Crystal record: Zr2Ti3VO2 (Imm2)

This crystal was modelled from HfTi2O (Cmmm; itself a constructed crystal) by replacing Hf by Zr, then replacing 25% of the Ti by V in an ordered pattern.

Structure relaxed by PBEsol in a DFT program. Relaxed separately: the hybrid HSE06, the machine-learned potential PET-OMat-S and r2SCAN.

Computing times, on virtual CPUs of a shared AMD EPYC server
Method | k-points | One run
PBEsol | 9×9×9 | 66 s on 1 CPU
r2SCAN | 9×9×9 | 60 s on 1 CPU
HSE06 | 7×7×7 | 64 s on 6 CPUs
PET-OMat-S | n/a | under 1 s on 1 CPU
One run is the wall time to compute the 8-atom cell from scratch, at fixed geometry with those k-points, plus any analysis of its bands, orbitals and charges, which differs between methods.

HSE06 tends to make a metal's bands too wide and its moments too large, so a GGA is often nearer to measurement. The density of states is a broadened average over interpolated bands, and can be 20% or more from the value at the Fermi level itself.

Property | PBEsol | HSE06 | PET-OMat-S | r2SCAN
Formation energy (eV/atom) | −1.421 | −1.406 | n/a | −1.465
Volume per atom (Å³) | 14.01 | 14.18 | 14.98 | 14.37
Bulk modulus (GPa) | 163 | n/a | 132 | 161
Density of states within 0.4 eV of E_F (states/eV per atom) | 0.71 | 0.44 | n/a | 0.64
Shear modulus (GPa) | 81 | n/a | 52 | 92
Debye temperature from elasticity (K) | 504 | n/a | 411 | 536

It has no band gap in PBEsol, and the states at the Fermi level are mainly Ti d, Zr d and V d. It has none in HSE06 either.

At 0 K, PBEsol finds no imaginary vibration at the zone centre.

data_Zr2Ti3VO2
_symmetry_space_group_name_H-M 'Imm2'
_symmetry_Int_Tables_number 44
_cell_length_a 4.581
_cell_length_b 5.92
_cell_length_c 8.264
_cell_angle_alpha 90
_cell_angle_beta 90
_cell_angle_gamma 90
loop_
_atom_site_label
_atom_site_fract_x
_atom_site_fract_y
_atom_site_fract_z
O1 0 0.2487 0.5004
V1 0 0 0.6726
Ti1 0.5 0 0.1732
Ti2 0 0 0.3289
Ti3 0 0.5 0.3238
Zr1 0 0.2507 0.0004